Relaxed structures: Fm-3m Ni(111) on P3112 V6C5(0001)

4 cells of Ni(111) on 1 of V6C5(0001), with [01-1] along [11-20]; the film is strained by +3.4% and +3.4% in the plane and −3.8% along its normal. The learned potential PET-MAD placed the film on the substrate, for up to three pairs of terminations. DFT then relaxed up to 6 Å on each side of the interface, with the rest of the substrate held and the rest of the film rigid, and the same atoms of each slab alone.

The interface (C15Ni24V18), relaxed in r2SCAN+rVV10:
57
Lattice="5.0746 0 0 -2.5373 4.3947 0 0 0 38.4" pbc="T T F"
C 1.678 1.011 6.816
V 3.241 0.992 7.915
V -1.624 4.042 7.913
V 0.9 2.354 8.016
C -0.002 0.986 9.024
C 2.537 2.451 9.024
C 0 3.914 9.013
V -0.956 2.45 10.175
V 1.745 4.01 10.175
V 1.753 0.875 10.261
C 3.393 0.968 11.414
C -1.685 3.898 11.414
V -0.07 0.863 12.631
V 2.672 2.443 12.62
V -0.061 4.011 12.705
C 1.692 0.977 13.798
C -0.824 2.454 13.798
C 1.673 3.896 13.798
V 0.906 2.336 14.891
V 3.452 1.092 14.976
V -1.825 3.903 14.964
C 0.002 0.99 16.173
C 2.532 2.449 16.174
V 1.625 1.091 17.387
V -0.908 2.345 17.431
V 1.815 3.911 17.385
C 3.382 0.98 18.56
C 0.823 2.463 18.551
C -1.692 3.897 18.566
V 0.041 3.955 19.592
V 0.002 0.91 19.686
V 2.451 2.467 19.692
C 1.665 3.915 20.896
Ni 1.65 0.977 21.836
Ni 0.38 3.062 21.919
Ni 4.078 1.036 21.953
Ni 3.014 3.237 21.974
Ni 0.372 1.683 23.899
Ni 2.892 1.747 23.91
Ni -0.842 3.923 23.907
Ni 1.647 3.917 23.929
Ni 0.39 0.245 25.864
Ni 2.923 0.271 25.866
Ni -0.887 2.453 25.859
Ni 1.634 2.452 25.864
Ni 1.643 0.992 27.834
Ni 4.18 0.992 27.834
Ni 0.374 3.189 27.834
Ni 2.912 3.189 27.834
Ni 0.374 1.724 29.761
Ni 2.912 1.724 29.761
Ni -0.894 3.921 29.761
Ni 1.643 3.921 29.761
Ni 0.374 0.259 31.688
Ni 2.912 0.259 31.688
Ni -0.894 2.457 31.688
Ni 1.643 2.457 31.688

The strained slab of Fm-3m Ni(111) alone (Ni24), relaxed in r2SCAN+rVV10:
24
Lattice="5.0746 0 0 -2.5373 4.3947 0 0 0 23.04" pbc="T T F"
Ni 1.652 0.991 6.627
Ni 4.19 0.991 6.627
Ni 0.384 3.189 6.627
Ni 2.921 3.189 6.627
Ni 0.383 1.724 8.559
Ni 2.92 1.724 8.559
Ni -0.886 3.921 8.559
Ni 1.651 3.921 8.559
Ni 0.378 0.262 10.515
Ni 2.916 0.262 10.515
Ni -0.89 2.459 10.515
Ni 1.647 2.459 10.515
Ni 1.651 0.992 12.483
Ni 4.188 0.992 12.483
Ni 0.382 3.189 12.483
Ni 2.92 3.189 12.483
Ni 0.382 1.725 14.411
Ni 2.92 1.725 14.411
Ni -0.886 3.922 14.411
Ni 1.651 3.922 14.411
Ni 0.382 0.26 16.338
Ni 2.92 0.26 16.338
Ni -0.886 2.457 16.338
Ni 1.651 2.457 16.338
